Relaxed point defects in Si3Cd2Se8 (P-4)

Each is one defect in a periodic cell, named by the atoms that it adds and removes. Nearby atoms may have rearranged, and its site needn't be the most stable one. Unless it was free, the lattice is the bulk crystal's, which may come from another functional.

One Se vacancy (Cd8Se31Si12, charge +2), loosely relaxed in r2SCAN:
51
Lattice="-11.9766 0 0 0 -11.9766 0 -5.9883 -5.9883 9.8166" pbc="T T T"
Si -6.059 -11.948 0.007
Si -11.767 -0.281 0.032
Se -4.729 -10.397 1.037
Se -7.392 -7.465 1.047
Se -4.668 -4.389 1.022
Se -1.265 -1.713 1.018
Se -10.63 -10.571 1.111
Se -10.577 -4.602 1.131
Se -7.4 -1.495 1.059
Si -12.697 -9.677 1.377
Se -1.166 -7.473 1.399
Si -6.021 -8.88 2.202
Si -6.022 -2.953 2.192
Si -11.919 -3.119 2.269
Se -13.701 -10.666 3.149
Se -4.523 -7.524 3.236
Se -10.518 -13.632 3.302
Se -4.571 -13.533 3.251
Se -7.473 -10.246 3.339
Se -7.47 -4.363 3.25
Se -13.389 -4.439 3.424
Cd -11.98 -11.976 4.798
Cd -2.971 -8.976 4.755
Cd -5.923 -5.873 4.762
Cd -8.861 -14.886 4.885
Cd -3.06 -14.904 4.863
Cd -5.975 -11.938 4.857
Cd -8.544 -9.107 5.373
Cd -12.249 -5.325 5.613
Se -13.575 -13.392 6.438
Se -4.35 -10.508 6.418
Se -13.516 -7.479 6.418
Se -7.551 -13.35 6.517
Se -10.388 -10.515 6.484
Se -4.358 -4.596 6.477
Se -7.531 -7.11 6.606
Se -10.219 -4.211 6.764
Si -14.974 -11.965 7.532
Si -14.964 -6.094 7.51
Si -9.003 -11.973 7.611
Si -9.054 -5.866 7.743
Se -13.557 -16.636 8.641
Se -16.334 -7.54 8.644
Se -16.421 -13.372 8.674
Se -13.541 -10.602 8.698
Se -10.476 -13.292 8.77
Se -7.524 -10.659 8.811
Se -10.459 -7.287 8.789
Se -7.289 -16.663 8.952
Si -17.917 -12.037 9.78
Si -12.012 -11.922 9.801

One Se vacancy (Cd8Se31Si12, charge -2), relaxed in r2SCAN:
51
Lattice="-11.9766 0 0 0 -11.9766 0 -5.9883 -5.9883 9.8166" pbc="T T T"
Si -6.052 -11.971 0.032
Si -11.893 -6.051 0.097
Se -10.551 -10.76 0.904
Se -4.718 -10.436 1.12
Se -7.327 -7.471 1.066
Se -10.56 -4.468 1.116
Se -4.661 -4.397 1.072
Se -1.36 -1.655 1.082
Se -7.394 -1.519 1.138
Se -0.998 -7.632 1.33
Si -6.026 -8.935 2.292
Si -11.958 -3.042 2.281
Si -6.027 -2.979 2.275
Si -11.481 -9.195 2.375
Se -13.257 -10.45 3.282
Se -4.493 -7.572 3.305
Se -10.53 -13.616 3.365
Se -4.603 -13.564 3.378
Se -13.338 -4.422 3.415
Se -7.405 -4.388 3.403
Se -7.548 -9.993 3.549
Cd -9.968 -8.181 4.36
Cd -6.134 -11.842 4.825
Cd -14.784 -8.983 4.806
Cd -11.615 -6.098 4.826
Cd -2.991 -3.026 4.898
Cd -8.998 -14.997 4.993
Cd -11.919 -11.963 5.011
Cd -6.007 -6.12 4.997
Se -7.938 -7.422 6.269
Se -4.289 -10.571 6.359
Se -10.186 -10.476 6.361
Se -13.58 -7.338 6.429
Se -13.555 -13.474 6.519
Se -7.545 -13.391 6.501
Se -4.427 -4.557 6.491
Se -10.446 -4.361 6.692
Si -14.942 -11.987 7.537
Si -8.95 -11.932 7.56
Si -15.044 -6.065 7.552
Si -9.058 -5.93 7.564
Se -16.59 -7.509 8.497
Se -16.371 -13.325 8.739
Se -13.489 -10.612 8.687
Se -13.621 -16.678 8.787
Se -7.536 -16.706 8.78
Se -10.414 -13.273 8.768
Se -10.499 -7.296 8.77
Se -7.472 -10.705 8.852
Si -6.017 -6.172 9.724
Si -11.965 -11.935 9.806

One Se vacancy (Cd8Se31Si12, charge +1, atomic moments summing to 0.5 μB), loosely relaxed in r2SCAN:
51
Lattice="-11.9766 0 0 0 -11.9766 0 -5.9883 -5.9883 9.8166" pbc="T T T"
Si -6.003 -5.988 0.005
Si -11.817 -6.009 0.22
Se -10.742 -10.541 1.001
Se -4.703 -10.452 0.989
Se -4.645 -4.441 1.039
Se -1.327 -1.603 0.963
Se -7.387 -1.541 0.978
Se -7.377 -7.514 1.064
Se -10.505 -4.341 1.107
Si -12.731 -9.51 1.535
Se -12.462 -7.278 2.057
Si -6.016 -8.979 2.177
Si -6.014 -2.964 2.152
Si -11.917 -2.918 2.224
Se -4.581 -13.508 3.201
Se -7.485 -10.407 3.23
Se -10.521 -13.475 3.325
Se -4.541 -7.627 3.25
Se -7.455 -4.333 3.257
Se -13.439 -4.245 3.302
Se -13.559 -10.615 3.376
Cd -5.934 -5.918 4.734
Cd -3.028 -9.046 4.84
Cd -8.916 -14.86 4.855
Cd -3.082 -14.83 4.863
Cd -5.981 -11.986 4.877
Cd -11.955 -11.973 5.004
Cd -8.59 -9.259 5.217
Cd -12.279 -5.459 5.288
Se -13.586 -7.433 6.391
Se -7.594 -7.257 6.401
Se -4.396 -4.542 6.411
Se -13.603 -13.443 6.534
Se -7.52 -13.426 6.544
Se -4.407 -10.559 6.508
Se -10.317 -4.35 6.549
Se -10.298 -10.563 6.622
Si -15.01 -6.023 7.484
Si -14.993 -11.993 7.607
Si -9.046 -5.939 7.556
Si -8.917 -12.051 7.711
Se -16.443 -7.439 8.559
Se -10.504 -7.318 8.645
Se -13.59 -16.626 8.669
Se -7.509 -16.643 8.732
Se -13.505 -10.628 8.717
Se -16.393 -13.353 8.837
Se -10.438 -13.364 8.823
Se -7.487 -10.766 8.978
Si -5.945 -6.119 9.689
Si -12.039 -5.989 9.741

One Se vacancy (Cd8Se31Si12, charge -1, atomic moments summing to 0.5 μB), relaxed in r2SCAN:
51
Lattice="-11.9766 0 0 0 -11.9766 0 -5.9883 -5.9883 9.8166" pbc="T T T"
Si -6.042 -11.97 0.018
Si -11.884 -6.042 0.092
Se -10.55 -10.642 0.995
Se -7.331 -7.473 1.048
Se -4.722 -10.436 1.116
Se -10.545 -4.477 1.128
Se -4.659 -4.402 1.055
Se -1.329 -1.634 1.079
Se -7.381 -1.515 1.117
Se -1.032 -7.596 1.359
Si -6.034 -8.931 2.273
Si -11.928 -3.03 2.284
Si -6.016 -2.975 2.256
Si -11.596 -9.139 2.438
Se -13.286 -10.447 3.334
Se -4.495 -7.567 3.28
Se -10.52 -13.591 3.368
Se -4.595 -13.552 3.356
Se -13.327 -4.424 3.4
Se -7.409 -4.382 3.372
Se -7.552 -10.034 3.509
Cd -9.857 -8.334 4.347
Cd -6.129 -11.863 4.834
Cd -14.886 -9.007 4.825
Cd -11.72 -6.094 4.887
Cd -6.011 -6.102 4.933
Cd -3 -3.016 4.879
Cd -8.969 -14.972 4.968
Cd -11.922 -11.99 5.043
Se -7.975 -7.421 6.197
Se -4.337 -10.576 6.408
Se -10.199 -10.484 6.376
Se -13.567 -7.421 6.446
Se -13.581 -13.48 6.524
Se -7.541 -13.401 6.516
Se -4.407 -4.592 6.457
Se -10.44 -4.41 6.616
Si -15.001 -6.051 7.54
Si -14.958 -11.993 7.559
Si -8.94 -11.936 7.571
Si -9.059 -5.951 7.563
Se -16.505 -7.446 8.601
Se -13.584 -16.658 8.745
Se -7.509 -16.697 8.737
Se -13.494 -10.608 8.679
Se -16.381 -13.349 8.757
Se -10.414 -13.281 8.752
Se -10.488 -7.314 8.766
Se -7.472 -10.695 8.866
Si -11.967 -11.937 9.787
Si -5.987 -6.105 9.78

One Cd vacancy (Cd7Se32Si12, charge -2), relaxed in r2SCAN:
51
Lattice="-11.9766 0 0 0 -11.9766 0 -5.9883 -5.9883 9.8166" pbc="T T T"
Si -6.01 -11.956 0.015
Si -11.966 -6.019 0.016
Se -4.641 -4.4 1.032
Se -1.341 -1.596 1.042
Se -10.659 -10.492 1.056
Se -4.681 -10.419 1.081
Se -1.31 -7.563 1.088
Se -7.297 -7.487 1.077
Se -10.61 -4.51 1.111
Se -7.354 -1.499 1.12
Si -11.963 -3.018 2.243
Si -5.998 -2.984 2.246
Si -11.959 -9.017 2.307
Si -5.986 -8.953 2.312
Se -10.561 -13.59 3.335
Se -4.573 -13.561 3.344
Se -13.471 -10.446 3.293
Se -4.473 -7.516 3.286
Se -13.386 -4.402 3.359
Se -7.39 -4.383 3.355
Se -7.453 -9.991 3.618
Se -10.484 -7.958 3.587
Cd -6.15 -11.907 4.821
Cd -11.81 -6.075 4.81
Cd -8.983 -14.972 4.924
Cd -2.982 -8.978 4.883
Cd -3 -2.993 4.906
Cd -11.905 -11.842 4.992
Cd -6.072 -6.169 4.989
Se -10.003 -10.523 6.191
Se -7.983 -7.47 6.203
Se -7.518 -13.492 6.526
Se -13.563 -13.406 6.476
Se -4.373 -10.574 6.452
Se -13.576 -7.402 6.471
Se -4.403 -4.593 6.451
Se -10.448 -4.489 6.516
Si -8.956 -11.981 7.496
Si -9.015 -5.994 7.505
Si -14.958 -11.971 7.563
Si -14.985 -6.008 7.564
Se -7.555 -16.654 8.727
Se -10.417 -13.294 8.723
Se -7.488 -10.674 8.737
Se -13.476 -10.623 8.701
Se -16.484 -7.362 8.687
Se -10.485 -7.302 8.748
Se -13.578 -16.623 8.778
Se -16.383 -13.324 8.767
Si -11.949 -11.967 9.798
Si -6.014 -6.01 9.79

One Cd vacancy (Cd7Se32Si12, charge -1, atomic moments summing to 0.6 μB), relaxed in r2SCAN:
51
Lattice="-11.9766 0 0 0 -11.9766 0 -5.9883 -5.9883 9.8166" pbc="T T T"
Si -6.027 -11.951 0.016
Si -11.953 -6.029 0.015
Se -4.634 -4.401 1.041
Se -1.366 -1.601 1.041
Se -10.663 -10.498 1.05
Se -4.699 -10.432 1.133
Se -1.308 -7.577 1.084
Se -7.304 -7.47 1.076
Se -10.611 -4.513 1.116
Se -7.36 -1.496 1.125
Si -11.973 -3.02 2.234
Si -5.991 -2.977 2.248
Si -11.954 -9.027 2.303
Si -5.997 -8.913 2.315
Se -10.567 -13.589 3.324
Se -4.56 -13.558 3.342
Se -13.455 -10.439 3.312
Se -4.49 -7.515 3.315
Se -13.409 -4.405 3.334
Se -7.407 -4.375 3.336
Se -7.466 -10.051 3.587
Se -10.477 -7.923 3.557
Cd -11.871 -6.084 4.786
Cd -14.969 -14.969 4.909
Cd -8.99 -14.963 4.91
Cd -6.085 -11.918 4.859
Cd -14.954 -8.981 4.896
Cd -11.904 -11.873 4.995
Cd -6.058 -6.083 4.966
Se -9.985 -10.52 6.175
Se -7.86 -7.488 6.282
Se -7.526 -13.484 6.514
Se -13.556 -13.413 6.482
Se -4.368 -10.561 6.474
Se -13.583 -7.401 6.482
Se -4.406 -4.568 6.47
Se -10.455 -4.518 6.47
Si -8.943 -11.98 7.511
Si -9.062 -6.017 7.488
Si -14.949 -11.975 7.569
Si -14.99 -5.998 7.57
Se -7.569 -16.692 8.684
Se -10.425 -13.289 8.716
Se -7.478 -10.676 8.744
Se -13.469 -10.604 8.688
Se -16.484 -7.361 8.689
Se -13.575 -16.607 8.777
Se -16.379 -13.334 8.761
Se -10.501 -7.313 8.75
Si -11.949 -11.949 9.792
Si -6.019 -6.03 9.804

One Si vacancy (Cd8Se32Si11, charge -4), relaxed in r2SCAN:
51
Lattice="-11.9766 0 0 0 -11.9766 0 -5.9883 -5.9883 9.8166" pbc="T T T"
Si -5.975 -11.982 0.037
Se -7.323 -7.556 1.049
Se -10.739 -4.442 1.044
Se -4.655 -4.439 1.043
Se -10.394 -10.284 1.103
Se -1.237 -7.532 1.075
Se -1.588 -1.686 1.079
Se -7.313 -1.55 1.144
Se -4.644 -10.452 1.163
Si -12.274 -3.004 2.127
Si -11.675 -8.958 2.15
Si -5.998 -8.988 2.288
Si -5.976 -3.003 2.292
Se -10.641 -13.677 3.187
Se -13.314 -10.253 3.216
Se -4.536 -13.629 3.409
Se -7.458 -10.33 3.398
Se -4.609 -7.574 3.406
Se -10.448 -7.422 3.369
Se -13.492 -4.527 3.364
Se -7.373 -4.407 3.412
Cd -11.978 -11.976 4.667
Cd -9.123 -3 4.843
Cd -6.005 -11.981 4.903
Cd -14.85 -8.96 4.862
Cd -11.984 -5.988 4.907
Cd -8.987 -8.838 4.968
Cd -14.954 -3.119 4.969
Cd -5.988 -5.985 5.15
Se -13.565 -13.353 6.414
Se -7.634 -13.448 6.419
Se -10.376 -10.603 6.396
Se -4.347 -10.527 6.409
Se -10.513 -4.484 6.445
Se -13.414 -7.518 6.46
Se -7.678 -7.335 6.634
Se -4.262 -4.662 6.614
Si -14.974 -11.966 7.534
Si -8.985 -12.002 7.53
Si -14.938 -6.289 7.686
Si -8.983 -5.694 7.68
Se -7.663 -16.368 8.712
Se -16.433 -13.321 8.661
Se -7.534 -10.653 8.667
Se -16.259 -7.569 8.743
Se -13.507 -16.728 8.757
Se -10.424 -13.332 8.764
Se -13.542 -10.634 8.77
Se -10.417 -7.233 8.762
Si -11.98 -11.985 9.807
Si -5.988 -11.984 9.779

One Si vacancy (Cd8Se32Si11, charge -3, atomic moments summing to 0.6 μB), relaxed in r2SCAN:
51
Lattice="-11.9766 0 0 0 -11.9766 0 -5.9883 -5.9883 9.8166" pbc="T T T"
Si -5.978 -11.978 0.059
Se -10.466 -10.292 1.019
Se -10.698 -4.473 1.038
Se -4.643 -4.442 1.043
Se -1.477 -1.666 0.983
Se -7.333 -7.539 1.06
Se -1.283 -7.524 1.053
Se -4.643 -10.444 1.165
Se -7.316 -1.541 1.164
Si -11.775 -8.984 2.126
Si -12.194 -3.001 2.102
Si -6 -8.975 2.284
Si -5.966 -3.005 2.286
Se -10.616 -13.657 3.194
Se -13.35 -10.305 3.214
Se -13.468 -4.485 3.331
Se -4.512 -13.63 3.395
Se -7.453 -10.316 3.406
Se -4.591 -7.567 3.39
Se -10.508 -7.503 3.357
Se -7.372 -4.4 3.406
Cd -11.975 -11.984 4.704
Cd -9.109 -3.006 4.843
Cd -5.991 -11.984 4.901
Cd -14.853 -8.953 4.854
Cd -11.99 -5.974 4.909
Cd -8.999 -8.85 4.982
Cd -14.94 -3.114 4.97
Cd -5.986 -5.993 5.112
Se -7.634 -13.453 6.42
Se -13.561 -13.366 6.428
Se -10.385 -10.596 6.412
Se -4.345 -10.512 6.415
Se -13.465 -7.482 6.486
Se -10.464 -4.51 6.466
Se -7.654 -7.355 6.627
Se -4.295 -4.636 6.609
Si -14.97 -11.962 7.531
Si -8.989 -12.005 7.53
Si -14.947 -6.202 7.702
Si -8.974 -5.764 7.702
Se -16.435 -13.32 8.649
Se -7.533 -10.656 8.666
Se -13.501 -16.688 8.781
Se -7.655 -16.444 8.798
Se -10.434 -13.33 8.759
Se -13.533 -10.636 8.765
Se -16.276 -7.494 8.812
Se -10.439 -7.26 8.777
Si -11.978 -11.981 9.815
Si -5.989 -11.989 9.768

One interstitial Se atom (Cd8Se33Si12, charge -2), loosely relaxed in r2SCAN:
53
Lattice="-11.9766 0 0 0 -11.9766 0 -5.9883 -5.9883 9.8166" pbc="T T T"
Si -0.076 -11.94 0.096
Si -11.795 -6.023 0.192
Se -4.76 -10.493 0.987
Se -7.236 -7.496 1.038
Se -1.352 -1.658 1.013
Se -7.404 -1.58 1.022
Se -4.583 -4.433 1.082
Se -10.487 -4.343 1.088
Se -10.71 -10.461 1.232
Se -1.207 -7.483 1.29
Si -11.922 -2.979 2.245
Si -5.994 -2.981 2.193
Si -5.993 -9.005 2.254
Si -11.998 -9.039 2.586
Se -1.961 -10.581 2.653
Se -10.14 -7.392 2.922
Se -4.548 -13.554 3.263
Se -7.447 -4.326 3.319
Se -10.616 -13.502 3.403
Se -7.411 -10.35 3.411
Se -4.572 -7.65 3.402
Se -13.309 -4.384 3.365
Cd -12.491 -11.872 4.527
Cd -11.708 -6.161 4.706
Cd -14.836 -9.217 4.755
Se -12.005 -9.222 4.923
Cd -9.123 -8.875 4.883
Cd -6.035 -5.987 4.915
Cd -3.017 -3.032 4.862
Cd -8.963 -14.838 4.966
Cd -5.978 -12.002 4.974
Se -13.899 -7.091 6.284
Se -13.545 -13.436 6.429
Se -9.94 -10.984 6.375
Se -10.394 -4.542 6.434
Se -4.288 -10.559 6.529
Se -7.653 -7.421 6.536
Se -4.609 -4.333 6.496
Se -7.281 -13.68 6.626
Si -14.886 -12.014 7.605
Si -9.037 -5.96 7.585
Si -15.173 -5.789 7.557
Si -8.674 -12.19 7.691
Se -13.328 -10.68 8.666
Se -10.584 -7.311 8.654
Se -16.536 -7.223 8.726
Se -7.621 -16.61 8.809
Se -13.667 -16.525 8.79
Se -7.312 -10.751 8.827
Se -10.226 -13.432 8.911
Se -16.267 -13.341 8.877
Si -12.132 -5.974 9.737
Si -11.811 -12.024 9.788

One interstitial Se atom (Cd8Se33Si12, charge -1, atomic moments summing to 0.7 μB), loosely relaxed in r2SCAN:
53
Lattice="-11.9766 0 0 0 -11.9766 0 -5.9883 -5.9883 9.8166" pbc="T T T"
Si -0.048 -11.966 0.064
Si -11.831 -6.016 0.132
Se -4.731 -10.471 1.001
Se -7.253 -7.503 1.02
Se -7.381 -1.563 1.042
Se -1.345 -1.639 1.018
Se -10.514 -4.382 1.082
Se -4.591 -4.433 1.075
Se -10.688 -10.481 1.214
Se -1.234 -7.49 1.243
Si -5.988 -8.982 2.244
Si -11.929 -2.996 2.238
Si -5.988 -2.985 2.205
Si -11.955 -9 2.47
Se -1.97 -10.621 2.796
Se -10.154 -7.363 3.022
Se -4.541 -13.557 3.271
Se -7.445 -4.337 3.321
Se -10.572 -13.54 3.365
Se -7.394 -10.346 3.393
Se -4.564 -7.594 3.352
Se -13.338 -4.383 3.353
Cd -12.374 -11.992 4.591
Se -12.077 -9.281 4.74
Cd -2.97 -9.126 4.801
Cd -11.758 -6.085 4.753
Cd -9.068 -8.903 4.899
Cd -6.032 -5.978 4.918
Cd -3.024 -3.026 4.877
Cd -8.949 -14.871 4.97
Cd -5.969 -12.004 4.955
Se -13.827 -7.156 6.327
Se -10.035 -10.913 6.372
Se -13.554 -13.46 6.468
Se -4.316 -10.567 6.541
Se -7.631 -7.414 6.544
Se -10.383 -4.528 6.473
Se -4.57 -4.376 6.509
Se -7.327 -13.621 6.614
Si -14.895 -12.009 7.611
Si -9.023 -5.962 7.602
Si -15.127 -5.823 7.567
Si -8.726 -12.139 7.667
Se -13.362 -10.654 8.674
Se -16.494 -7.257 8.736
Se -10.546 -7.329 8.672
Se -7.597 -16.61 8.834
Se -13.622 -16.547 8.783
Se -7.363 -10.715 8.819
Se -10.264 -13.397 8.864
Se -16.296 -13.348 8.86
Si -11.842 -12.001 9.784
Si -12.086 -5.988 9.753

One interstitial Cd atom (Cd9Se32Si12, charge +2), loosely relaxed in r2SCAN:
53
Lattice="-11.9766 0 0 0 -11.9766 0 -5.9883 -5.9883 9.8166" pbc="T T T"
Si -5.979 -11.96 0.046
Si -5.981 -6.052 0.023
Se -10.583 -10.44 0.976
Se -4.593 -10.433 1.03
Se -7.343 -7.585 1.019
Se -1.362 -7.534 0.982
Se -10.648 -4.471 0.982
Se -4.651 -4.463 1.007
Se -7.324 -1.572 1.023
Se -1.319 -1.519 1.024
Si -11.947 -8.972 2.107
Si -5.97 -9.005 2.193
Si -11.97 -3.007 2.158
Si -5.987 -3.017 2.24
Se -10.487 -13.623 3.23
Se -13.391 -10.361 3.193
Se -7.413 -10.41 3.246
Se -10.491 -7.56 3.155
Se -4.543 -7.572 3.231
Se -13.433 -4.369 3.248
Se -4.542 -13.592 3.29
Se -7.419 -4.416 3.31
Cd -12.042 -12.069 4.688
Cd -3.056 -9.073 4.742
Cd -8.9 -8.871 4.73
Cd -11.879 -5.932 4.705
Cd -6.009 -12.002 4.867
Cd -5.954 -6.009 4.886
Cd -14.947 -2.992 4.881
Cd -8.995 -3.02 4.887
Se -10.318 -10.597 6.228
Se -13.61 -7.391 6.26
Se -4.425 -10.498 6.441
Se -13.566 -13.371 6.455
Se -7.633 -13.408 6.469
Se -7.535 -7.503 6.473
Se -10.365 -4.626 6.465
Se -4.328 -4.584 6.463
Si -15.048 -11.991 7.468
Si -8.89 -6.005 7.494
Si -8.985 -11.969 7.574
Si -14.954 -6.012 7.585
Cd -11.968 -9.014 7.673
Se -10.502 -13.321 8.646
Se -13.436 -16.658 8.672
Se -7.488 -16.631 8.682
Se -16.472 -13.325 8.653
Se -7.556 -10.588 8.697
Se -16.388 -7.383 8.716
Se -13.653 -10.699 8.885
Se -10.289 -7.304 8.898
Si -6.023 -11.973 9.741
Si -17.921 -5.999 9.763

One interstitial Cd atom (Cd9Se32Si12, charge +1, atomic moments summing to 0.5 μB), relaxed in r2SCAN:
53
Lattice="-11.9766 0 0 0 -11.9766 0 -5.9883 -5.9883 9.8166" pbc="T T T"
Si -6.044 -11.92 0.007
Se -10.62 -10.483 1
Se -4.641 -10.426 1.032
Se -7.312 -7.535 1.042
Se -1.344 -7.532 0.986
Se -10.619 -4.469 1.004
Se -4.612 -4.445 0.99
Se -7.347 -1.554 1.019
Se -1.359 -1.561 1.021
Si -11.967 -8.999 2.119
Si -5.964 -8.974 2.228
Si -11.975 -3.018 2.159
Si -5.975 -2.998 2.199
Se -10.492 -7.594 3.144
Se -10.514 -13.616 3.23
Se -13.44 -10.37 3.186
Se -4.531 -13.578 3.267
Se -7.392 -10.362 3.321
Se -4.53 -7.566 3.297
Se -13.413 -4.391 3.269
Se -7.406 -4.397 3.278
Cd -12.057 -12.038 4.701
Cd -11.898 -6.021 4.738
Cd -2.981 -9.026 4.821
Cd -8.989 -8.901 4.808
Cd -6.001 -12.027 4.896
Cd -5.959 -5.973 4.905
Cd -8.987 -3.006 4.853
Cd -2.985 -3.004 4.865
Se -10.171 -10.813 6.213
Se -13.72 -7.244 6.313
Se -13.547 -13.409 6.445
Se -4.369 -10.543 6.44
Se -10.39 -4.594 6.427
Se -7.468 -13.61 6.5
Se -7.596 -7.455 6.468
Se -4.496 -4.394 6.497
Cd -11.905 -9.006 7.293
Si -14.98 -12.006 7.502
Si -8.955 -5.971 7.513
Si -8.859 -12.157 7.551
Si -15.084 -5.841 7.567
Se -7.499 -10.683 8.648
Se -13.528 -16.556 8.725
Se -7.525 -16.624 8.707
Se -10.431 -13.395 8.71
Se -16.407 -13.339 8.694
Se -16.452 -7.314 8.667
Se -13.564 -10.696 8.835
Se -10.365 -7.265 8.868
Si -11.912 -12.034 9.815
Si -5.967 -11.99 9.759
Si -6.003 -6.014 9.773

One interstitial Si atom (Cd8Se32Si13, charge +4), loosely relaxed in r2SCAN:
53
Lattice="-11.9766 0 0 0 -11.9766 0 -5.9883 -5.9883 9.8166" pbc="T T T"
Si -8.973 -8.986 0
Si -5.945 -12.025 0.13
Si -12.014 -5.941 0.131
Se -10.542 -4.45 1.011
Se -7.412 -1.538 1.019
Se -4.686 -10.411 1.1
Se -1.291 -7.567 1.094
Se -4.69 -4.525 1.08
Se -1.305 -1.461 1.084
Se -10.485 -10.355 1.214
Se -7.467 -7.623 1.235
Si -11.902 -2.97 2.191
Si -6.054 -3.009 2.205
Si -6.061 -9.166 2.422
Si -11.896 -8.81 2.414
Se -10.438 -13.551 3.234
Se -4.581 -13.575 3.207
Se -13.379 -4.362 3.212
Se -7.521 -4.395 3.25
Se -13.286 -10.321 3.346
Se -4.685 -7.64 3.348
Se -10.433 -7.464 3.439
Se -7.526 -10.505 3.457
Cd -2.991 -2.977 4.747
Cd -8.99 -14.958 4.909
Cd -6.005 -12.145 4.94
Cd -11.827 -11.989 4.88
Cd -14.967 -8.979 4.906
Cd -6.147 -5.977 4.885
Cd -11.974 -5.845 4.919
Cd -8.982 -8.977 5.065
Se -13.447 -13.52 6.376
Se -4.511 -4.444 6.356
Se -4.332 -10.673 6.46
Se -13.628 -7.297 6.472
Se -7.581 -13.518 6.586
Se -10.365 -10.574 6.597
Se -7.597 -7.395 6.608
Se -10.398 -4.469 6.559
Si -14.791 -12.053 7.399
Si -15.146 -5.908 7.388
Si -8.969 -12.044 7.622
Si -9.001 -5.921 7.613
Se -13.605 -16.475 8.585
Se -16.333 -13.451 8.599
Se -13.557 -10.676 8.725
Se -7.458 -10.668 8.731
Se -16.396 -7.279 8.705
Se -10.518 -7.298 8.721
Se -7.532 -16.532 8.794
Se -10.445 -13.407 8.797
Si -11.937 -11.941 9.684
Si -6.035 -6.023 9.678

One interstitial Si atom (Cd8Se32Si13, charge +3, atomic moments summing to 0.6 μB), loosely relaxed in r2SCAN:
53
Lattice="-11.9766 0 0 0 -11.9766 0 -5.9883 -5.9883 9.8166" pbc="T T T"
Si -5.992 -11.923 0.11
Si -11.972 -6.046 0.098
Si -8.985 -8.986 0.298
Se -4.582 -4.367 1.015
Se -1.403 -1.618 1.011
Se -4.645 -10.35 1.056
Se -1.34 -7.621 1.057
Se -10.574 -4.518 1.054
Se -7.387 -1.476 1.069
Se -10.7 -10.564 1.198
Se -7.261 -7.408 1.22
Si -11.982 -3.049 2.18
Si -5.972 -2.934 2.194
Si -12.013 -8.966 2.36
Si -5.944 -9.005 2.372
Se -10.536 -13.606 3.217
Se -4.512 -13.513 3.235
Se -13.446 -4.433 3.234
Se -7.42 -4.344 3.235
Se -10.509 -7.591 3.327
Se -13.419 -10.388 3.406
Se -7.438 -10.378 3.355
Se -4.543 -7.573 3.409
Cd -8.986 -2.984 4.841
Cd -2.987 -2.981 4.797
Cd -5.982 -12.061 4.9
Cd -11.874 -12.019 4.889
Cd -6.099 -5.957 4.898
Cd -11.979 -5.923 4.865
Cd -14.958 -8.974 5.029
Cd -8.983 -8.979 4.974
Se -13.45 -13.534 6.44
Se -4.51 -4.427 6.417
Se -7.556 -13.505 6.489
Se -4.328 -10.681 6.536
Se -10.325 -10.584 6.527
Se -7.647 -7.387 6.544
Se -13.623 -7.267 6.54
Se -10.42 -4.475 6.462
Si -14.778 -12.054 7.485
Si -15.164 -5.901 7.478
Si -8.922 -12.042 7.568
Si -9.055 -5.921 7.565
Se -13.64 -16.463 8.684
Se -16.321 -13.47 8.671
Se -7.401 -10.72 8.709
Se -13.494 -10.641 8.722
Se -16.457 -7.326 8.695
Se -10.578 -7.245 8.708
Se -7.583 -16.588 8.772
Se -10.392 -13.352 8.779
Si -11.847 -11.879 9.728
Si -6.119 -6.089 9.708

Se in place of one Cd atom (Cd7Se33Si12, charge +4), loosely relaxed in r2SCAN:
52
Lattice="-11.9766 0 0 0 -11.9766 0 -5.9883 -5.9883 9.8166" pbc="T T T"
Se -10.644 -10.57 0.938
Se -7.291 -7.402 0.914
Se -4.622 -4.372 1.031
Se -10.46 -4.389 1.121
Se -7.504 -1.635 1.118
Se -1.362 -1.623 1.059
Se -0.942 -7.267 1.543
Se -5.079 -10.723 1.592
Si -12.088 -9.41 2.178
Si -5.867 -8.554 2.178
Si -11.908 -2.976 2.24
Si -6.05 -3.036 2.24
Se -13.637 -10.608 3.235
Se -6.975 -10.309 3.186
Se -11.032 -7.614 3.156
Se -4.308 -7.358 3.22
Se -4.564 -13.634 3.288
Se -10.474 -13.538 3.311
Se -7.479 -4.455 3.314
Se -13.402 -4.341 3.295
Cd -12.066 -12.107 4.83
Cd -5.884 -5.889 4.826
Cd -14.973 -14.972 4.924
Cd -8.964 -14.969 4.911
Cd -2.98 -8.976 4.856
Se -9.027 -8.937 5.01
Cd -5.797 -12.19 5.091
Cd -12.171 -5.781 5.109
Se -10.195 -10.494 6.439
Se -13.558 -13.444 6.526
Se -4.362 -10.505 6.477
Se -13.582 -7.474 6.51
Se -7.767 -7.518 6.469
Se -4.405 -4.544 6.518
Se -7.493 -13.528 6.577
Se -10.431 -4.458 6.558
Si -14.91 -11.922 7.542
Si -15.031 -6.06 7.548
Si -8.756 -11.965 7.576
Si -9.169 -5.994 7.604
Se -10.484 -13.153 8.502
Se -7.485 -16.763 8.576
Se -13.481 -10.495 8.627
Se -16.481 -7.471 8.631
Se -16.327 -13.308 8.741
Se -13.635 -16.647 8.764
Se -7.432 -10.618 8.843
Se -10.515 -7.333 8.869
Si -11.937 -11.795 9.696
Si -6.019 -6.168 9.729
Si -17.718 -11.854 9.78
Si -12.232 -6.124 9.793
